Relaxed crystal structures

Ag2CdSiTe2S2 (C2), relaxed in r2SCAN+rVV10:
{"group": "C2", "cell": {"a": 13.263, "b": 5.882, "c": 5.821, "beta": 114.08}, "sites": [["Ag", "4c", 0.2476, 0, 0.3167], ["Cd", "2a", 0, 0.5278, 0], ["Si", "2b", 0, 0.0621, 0.5], ["Te", "4c", 0.1319, 0.8082, 0.8419], ["S", "4c", 0.1035, 0.2538, 0.3715]]}

Ag2CdGeTe2S2 (C2), relaxed in r2SCAN+rVV10:
{"group": "C2", "cell": {"a": 13.385, "b": 5.921, "c": 5.906, "beta": 114.52}, "sites": [["Ag", "4c", 0.2475, 0, 0.3153], ["Cd", "2a", 0, 0.5193, 0], ["Ge", "2b", 0, 0.0538, 0.5], ["Te", "4c", 0.1343, 0.7971, 0.8521], ["S", "4c", 0.1083, 0.2565, 0.3699]]}
